Relaxed surfaces of LaTe (Fm-3m)

Miller indices refer to the conventional cell with roughly a = 6.4 Å. A slab's termination, or an adsorbate's site, needn't be the most stable one. Unless it was free, the lattice is the bulk crystal's, which may come from another functional.

A (100) slab (5 La and 5 Te atoms), relaxed in r2SCAN+rVV10:
10
Lattice="4.5694 0 0 0 4.5694 0 0 0 28.5642" pbc="T T F"
Te 2.285 2.285 7.571
La 0 0 8.028
La 2.285 2.285 10.917
Te 0 0 11.125
La 0 0 14.282
Te 2.285 2.285 14.282
Te 0 0 17.439
La 2.285 2.285 17.647
La 0 0 20.536
Te 2.285 2.285 20.993

A (110) slab (14 La and 14 Te atoms), relaxed in r2SCAN+rVV10:
28
Lattice="6.4621 0 0 0 9.1388 0 0 0 31.6328" pbc="T T F"
Te 3.231 0.017 7.658
La 0 0.02 8.215
Te 0 2.49 10.003
Te 0 6.683 10.012
La 3.231 2.029 10.235
La 3.231 7.138 10.224
La 0 0.021 12.254
Te 3.231 4.587 12.279
La 0 4.571 12.413
Te 3.231 9.137 12.578
Te 0 2.265 14.633
La 3.231 2.349 14.668
La 3.231 6.794 14.686
Te 0 6.883 14.668
La 0 0.06 16.947
La 0 4.505 16.964
Te 3.231 4.589 16.999
Te 3.231 9.11 16.964
Te 0 6.856 19.055
La 3.231 2.283 19.22
Te 0 2.267 19.354
La 3.231 6.833 19.379
La 0 4.825 21.398
La 0 8.855 21.409
Te 3.231 0.171 21.621
Te 3.231 4.364 21.63
La 3.231 6.834 23.418
Te 0 6.838 23.975

A (310) slab (30 La and 30 Te atoms), relaxed in r2SCAN+rVV10:
60
Lattice="6.4621 0 0 0 20.4349 0 0 0 30.9662" pbc="T T F"
Te 3.231 0.102 7.683
La 0 0.269 8.127
Te 0 3.287 8.657
Te 0 13.313 8.655
La 3.231 3.04 9.092
La 3.231 13.486 9.082
Te 3.231 6.216 9.658
Te 3.231 16.488 9.689
La 0 16.244 10.032
La 0 6.101 10.123
Te 0 9.252 10.671
La 3.231 19.489 10.82
Te 0 19.373 10.916
La 3.231 9.074 11.085
La 0 2.064 11.781
La 0 12.287 11.805
Te 3.231 12.206 11.877
Te 3.231 2.048 12.022
La 3.231 5.167 12.842
La 3.231 15.296 12.814
Te 0 15.315 12.975
Te 0 5.054 13.053
La 0 8.207 13.824
La 0 18.394 13.945
Te 3.231 18.372 13.919
Te 3.231 8.148 14.071
La 3.231 11.272 14.881
Te 0 1.02 14.969
La 3.231 1.019 15.003
Te 0 11.233 14.959
Te 3.231 4.093 16.007
La 0 14.307 15.963
Te 3.231 14.306 15.997
La 0 4.054 16.086
Te 0 7.178 16.895
Te 0 17.389 17.047
La 3.231 17.367 17.022
La 3.231 7.119 17.142
Te 3.231 10.272 17.913
Te 3.231 0.011 17.992
La 0 10.159 18.125
La 0 0.03 18.152
Te 0 13.278 18.944
Te 0 3.12 19.089
La 3.231 3.039 19.161
La 3.231 13.262 19.185
La 0 6.252 19.881
La 0 16.272 20.146
Te 3.231 16.388 20.051
Te 3.231 6.074 20.295
La 3.231 9.225 20.844
La 3.231 19.517 20.934
Te 0 9.11 21.308
Te 0 19.273 21.278
La 0 1.841 21.885
La 0 12.287 21.875
Te 3.231 2.013 22.311
Te 3.231 12.04 22.309
La 3.231 15.058 22.839
Te 0 15.224 23.283

A (310) slab (15 La and 15 Te atoms), relaxed in r2SCAN+rVV10:
30
Lattice="6.4621 0 0 0 10.2174 0 0 0 29.9444" pbc="T T F"
Te 3.231 0.064 7.657
La 0 0.23 8.082
Te 0 3.24 8.641
La 3.231 3.006 9.058
Te 3.231 6.172 9.696
La 0 6.056 10.076
La 3.231 9.221 10.79
Te 0 9.167 10.885
La 0 2.048 11.782
Te 3.231 2.02 11.984
La 3.231 5.125 12.863
Te 0 5.066 13.016
La 0 8.195 13.895
Te 3.231 8.169 13.936
Te 0 1.022 14.972
La 3.231 1.022 14.972
La 0 4.066 16.049
Te 3.231 4.092 16.008
Te 0 7.195 16.929
La 3.231 7.136 17.081
Te 3.231 0.024 17.96
La 0 10.212 18.162
Te 0 3.094 19.059
La 3.231 3.04 19.154
La 0 6.205 19.868
Te 3.231 6.089 20.248
La 3.231 9.255 20.887
Te 0 9.021 21.303
La 0 1.814 21.862
Te 3.231 1.98 22.287

A (210) slab (11 La and 11 Te atoms), relaxed in r2SCAN+rVV10:
22
Lattice="6.4621 0 0 -3.231 7.2248 0 0 0 30.0897" pbc="T T F"
Te 3.231 0.029 7.654
La 0 0.132 8.12
Te 0 3.024 9.113
La 3.231 2.746 9.424
La 0 5.834 10.649
Te 3.231 5.713 10.724
La 0 1.429 12.053
Te 3.231 1.433 12.227
Te 0 4.317 13.573
La 3.231 4.352 13.589
Te 0 0 15.045
La 3.231 0 15.045
La 0 2.873 16.501
Te 3.231 2.908 16.517
Te 0 5.792 17.863
La 3.231 5.796 18.037
La 3.231 1.391 19.441
Te 0 1.512 19.366
La 0 4.479 20.665
Te 3.231 4.201 20.977
La 3.231 7.093 21.97
Te 0 7.196 22.436
